Relaxed structures: I4/mmm In(101) on P63/mmc PdTe(10-10)

10 cells of In(101) on 4 of PdTe(10-10), with [1-3-1] along [0001]; the film is strained by +0.5% and −0.6% in the plane and +0.2% along its normal. The learned potential PET-MAD placed the film on the substrate, for up to three pairs of terminations. DFT then relaxed up to 6 Å on each side of the interface, with the rest of the substrate held and the rest of the film rigid, and the same atoms of each slab alone.

The interface (In50Pd32Te32), relaxed in r2SCAN+rVV10:
114
Lattice="0 5.7084 0 -16.6803 0 0 0 0 40.32" pbc="T T F"
Te -16.674 1.414 7.035
Te -12.503 1.414 7.035
Te -8.333 1.414 7.035
Te -4.163 1.414 7.035
Pd -14.59 0.009 8.239
Pd -10.42 0.009 8.239
Pd -6.25 0.009 8.239
Pd -2.08 0.009 8.239
Pd -14.588 2.82 8.234
Pd -10.418 2.82 8.234
Pd -6.248 2.82 8.234
Pd -2.078 2.82 8.234
Te -16.675 4.269 9.253
Te -12.505 4.269 9.253
Te -8.335 4.269 9.253
Te -4.165 4.269 9.253
Te -14.594 1.422 10.631
Te -10.424 1.422 10.631
Te -6.254 1.422 10.631
Te -2.084 1.422 10.631
Pd -12.511 2.861 11.762
Pd -8.341 2.861 11.762
Pd -4.171 2.861 11.762
Pd -0.001 2.861 11.762
Pd -12.51 5.695 11.759
Pd -8.34 5.695 11.759
Pd -4.17 5.695 11.759
Pd 0 5.695 11.759
Te -14.595 4.281 12.957
Te -10.425 4.281 12.957
Te -6.255 4.281 12.957
Te -2.085 4.281 12.957
Te -12.51 1.427 14.161
Te -8.34 1.427 14.161
Te -4.17 1.427 14.161
Te 0 1.427 14.161
Pd -14.602 0.009 15.363
Pd -10.418 0.008 15.374
Pd -6.249 0.004 15.377
Pd -2.078 0.012 15.392
Pd -10.423 2.85 15.389
Pd -6.25 2.849 15.376
Pd -2.077 2.849 15.384
Pd -14.602 2.857 15.375
Te -12.51 4.293 16.511
Te -8.335 4.287 16.521
Te -4.153 4.284 16.518
Te -0.008 4.286 16.531
Te -14.612 1.434 17.77
Te -10.412 1.427 17.799
Te -6.237 1.409 17.79
Te -2.076 1.429 17.838
Pd -12.507 0.009 18.924
Pd -12.508 2.846 18.925
Pd -8.341 2.855 18.922
Pd -4.133 2.86 18.927
Pd -8.3 0.001 18.98
Pd -0.011 0.007 18.987
Pd -16.666 2.854 18.965
Pd -4.163 5.701 18.988
Te -6.224 4.193 20.181
Te -14.597 4.301 20.182
Te -10.432 4.309 20.169
Te -2.062 4.277 20.286
In -15.948 1.417 21.283
In -12.908 1.406 21.281
In -8.223 1.51 21.289
In -4.356 1.518 21.263
In -1.82 0.874 22.685
In -12.592 4.166 22.838
In -16.541 4.024 22.886
In -6.268 5.539 22.921
In -9.093 4.073 22.999
In -10.616 1.17 23.19
In -3.932 3.553 23.59
In -15.66 0.219 25.238
In -14.302 3.068 25.238
In -8.404 0.803 25.338
In -4.962 1.169 25.338
In -1.121 2.574 25.334
In -6.976 3.611 25.333
In -2.307 5.371 25.436
In -12.491 0.421 25.471
In -10.768 3.359 25.506
In -15.782 2.391 28.066
In -12.446 2.391 28.066
In -9.11 2.391 28.066
In -5.774 2.391 28.066
In -2.438 2.391 28.066
In -14.114 5.245 28.066
In -10.778 5.245 28.066
In -7.442 5.245 28.066
In -4.106 5.245 28.066
In -0.77 5.245 28.066
In -14.091 1.447 30.7
In -10.755 1.447 30.7
In -7.419 1.447 30.7
In -4.083 1.447 30.7
In -0.747 1.447 30.7
In -15.759 4.301 30.7
In -12.423 4.301 30.7
In -9.087 4.301 30.7
In -5.751 4.301 30.7
In -2.415 4.301 30.7
In -15.739 0.514 33.407
In -12.403 0.514 33.407
In -9.067 0.514 33.407
In -5.731 0.514 33.407
In -2.394 0.514 33.407
In -14.071 3.369 33.407
In -10.735 3.369 33.407
In -7.399 3.369 33.407
In -4.062 3.369 33.407
In -0.727 3.369 33.407

The strained slab of I4/mmm In(101) alone (In50), relaxed in r2SCAN+rVV10:
50
Lattice="0 5.7084 0 -16.6803 0 0 0 0 24" pbc="T T F"
In -5.794 4.227 6.55
In -14.139 1.379 6.551
In -10.803 1.378 6.553
In -7.468 1.375 6.552
In -4.131 1.373 6.551
In -0.794 1.377 6.552
In -15.801 4.233 6.553
In -12.465 4.233 6.554
In -9.13 4.231 6.552
In -2.457 4.229 6.552
In -15.812 0.434 9.316
In -12.476 0.435 9.316
In -9.139 0.435 9.316
In -5.803 0.432 9.315
In -2.467 0.431 9.315
In -14.136 3.289 9.316
In -10.799 3.29 9.316
In -7.463 3.288 9.315
In -4.129 3.285 9.315
In -0.793 3.286 9.316
In -15.793 2.401 11.989
In -12.457 2.401 11.989
In -9.121 2.401 11.989
In -5.785 2.401 11.989
In -2.449 2.401 11.989
In -14.125 5.255 11.989
In -10.789 5.255 11.989
In -7.453 5.255 11.989
In -4.117 5.255 11.989
In -0.78 5.255 11.989
In -14.102 1.457 14.623
In -10.766 1.457 14.623
In -7.43 1.457 14.623
In -4.094 1.457 14.623
In -0.758 1.457 14.623
In -15.77 4.311 14.623
In -12.434 4.311 14.623
In -9.098 4.311 14.623
In -5.762 4.311 14.623
In -2.426 4.311 14.623
In -15.749 0.524 17.331
In -12.413 0.524 17.331
In -9.077 0.524 17.331
In -5.741 0.524 17.331
In -2.405 0.524 17.331
In -14.081 3.379 17.331
In -10.745 3.379 17.331
In -7.409 3.379 17.331
In -4.073 3.379 17.331
In -0.737 3.379 17.331
